Relaxed structures from a DFT study of gaseous Sn(OH)2; name: dihydroxotin

They can include metastable forms and fragments. An ion may have rearranged or come apart. Learned potentials proposed many of the starting structures.

The neutral form of Sn(OH)2 (2 H, 2 O and 1 Sn atoms, singlet), relaxed in ωB97X-D3(BJ):
5
pbc="F F F"
Sn -0.961 0.594 0.516
O 0.8 0.781 -0.379
H 1.133 1.672 -0.514
O -0.889 -1.366 0.401
H -0.083 -1.682 -0.024

The cation of Sn(OH)2 (2 H, 2 O and 1 Sn atoms, charge +1, doublet), relaxed in ωB97X-D3(BJ):
5
pbc="F F F"
Sn -0.108 0.078 0.736
O 1.16 -1.087 -0.1
H 1.755 -1.633 0.436
O -1.051 1.008 -0.646
H -1.756 1.634 -0.425

The anion of Sn(OH)2 (2 H, 2 O and 1 Sn atoms, charge -1, doublet), relaxed in ωB97X-D3(BJ):
5
pbc="F F F"
Sn -1.259 0.623 0.132
O 0.536 1.205 -0.733
H 1.238 0.974 -0.118
O -0.485 -1.208 0.737
H -0.03 -1.594 -0.017
